Relaxed structures from a DFT study of gaseous Ge(CH2Ph)Cl3; name: (benzyl)trichlorogermane

They can include metastable forms and fragments. An ion may have rearranged or come apart. Learned potentials proposed many of the starting structures.

The neutral form of Ge(CH2Ph)Cl3 (7 C, 3 Cl, 1 Ge and 7 H atoms, singlet), relaxed in ωB97X-D3(BJ):
18
pbc="F F F"
Ge -1.642 0.496 2.089
C -0.385 0.365 -1.299
C 0.701 0.741 -2.089
C 1.988 0.31 -1.763
C 2.182 -0.498 -0.641
C 1.095 -0.874 0.148
C -0.201 -0.45 -0.175
C -1.369 -0.824 0.701
H -1.391 0.71 -1.557
H 0.541 1.376 -2.965
H 2.84 0.605 -2.381
H 3.187 -0.839 -0.377
H 1.254 -1.504 1.029
H -2.311 -0.881 0.136
H -1.216 -1.786 1.211
Cl -3.291 -0.035 3.33
Cl -2.052 2.414 1.266
Cl 0.069 0.674 3.339

The cation of Ge(CH2Ph)Cl3 (7 C, 3 Cl, 1 Ge and 7 H atoms, charge +1, doublet), relaxed in ωB97X-D3(BJ):
18
pbc="F F F"
Ge -1.6 0.546 2.084
C -0.424 0.375 -1.312
C 0.652 0.757 -2.071
C 1.956 0.323 -1.709
C 2.167 -0.507 -0.575
C 1.097 -0.894 0.189
C -0.236 -0.474 -0.163
C -1.365 -0.855 0.661
H -1.435 0.701 -1.567
H 0.517 1.393 -2.949
H 2.813 0.636 -2.313
H 3.18 -0.827 -0.32
H 1.236 -1.527 1.07
H -2.334 -0.842 0.14
H -1.214 -1.775 1.244
Cl -3.218 -0.061 3.266
Cl -1.979 2.383 1.128
Cl 0.186 0.648 3.196

The anion of Ge(CH2Ph)Cl3 (7 C, 3 Cl, 1 Ge and 7 H atoms, charge -1, doublet), relaxed in ωB97X-D3(BJ):
18
pbc="F F F"
Ge 2.16 -1.244 -1.246
C -1.257 -0.606 0.005
C -2.34 0.267 -0.098
C -2.18 1.628 0.18
C -0.92 2.103 0.553
C 0.163 1.228 0.656
C 0.012 -0.144 0.392
C 1.18 -1.079 0.478
H -1.381 -1.665 -0.237
H -3.318 -0.119 -0.403
H -3.03 2.314 0.098
H -0.775 3.168 0.762
H 1.151 1.608 0.928
H 0.868 -2.101 0.733
H 1.928 -0.732 1.204
Cl 3.37 0.797 -1.07
Cl 3.744 -2.692 -0.644
Cl 0.625 -2.731 -2.29

The neutral form of Ge(CH2Ph)Cl2 (7 C, 2 Cl, 1 Ge and 7 H atoms, doublet), relaxed in ωB97X-D3(BJ):
17
pbc="F F F"
Ge 2.598 -0.659 1.36
C -0.711 0.74 0.794
C -1.437 1.5 -0.122
C -1.555 1.077 -1.448
C -0.941 -0.111 -1.851
C -0.216 -0.871 -0.935
C -0.097 -0.458 0.4
C 0.706 -1.262 1.38
H -0.616 1.08 1.829
H -1.912 2.43 0.201
H -2.124 1.673 -2.167
H -1.027 -0.449 -2.888
H 0.269 -1.797 -1.258
H 0.357 -1.139 2.415
H 0.725 -2.333 1.134
Cl 2.636 1.45 1.809
Cl 3.345 -0.868 -0.653

The cation of Ge(CH2Ph)Cl2 (7 C, 2 Cl, 1 Ge and 7 H atoms, charge +1, singlet), relaxed in ωB97X-D3(BJ):
17
pbc="F F F"
Ge 0.147 -2.478 0.686
C -1.074 0.551 0.521
C -1.443 1.414 -0.509
C -0.508 1.783 -1.48
C 0.799 1.29 -1.425
C 1.176 0.426 -0.399
C 0.244 0.064 0.592
C 0.639 -0.918 1.689
H -1.805 0.27 1.287
H -2.463 1.804 -0.551
H -0.8 2.461 -2.286
H 1.53 1.583 -2.184
H 2.203 0.048 -0.352
H 1.712 -0.933 1.919
H 0.034 -0.844 2.602
Cl -1.794 -3.173 0.588
Cl 1.404 -3.35 -0.7

The anion of Ge(CH2Ph)Cl2 (7 C, 2 Cl, 1 Ge and 7 H atoms, charge -1, singlet), relaxed in ωB97X-D3(BJ):
17
pbc="F F F"
Ge 2.905 0.483 -0.236
C -0.651 0.601 0.823
C -1.909 0.975 0.348
C -2.431 0.401 -0.816
C -1.669 -0.549 -1.5
C -0.41 -0.921 -1.023
C 0.126 -0.364 0.153
C 1.492 -0.722 0.623
H -0.242 1.07 1.722
H -2.488 1.728 0.893
H -3.418 0.695 -1.187
H -2.056 -1.005 -2.418
H 0.18 -1.664 -1.571
H 1.606 -0.623 1.711
H 1.768 -1.746 0.325
Cl 2.573 2.218 1.257
Cl 4.625 -0.579 0.896
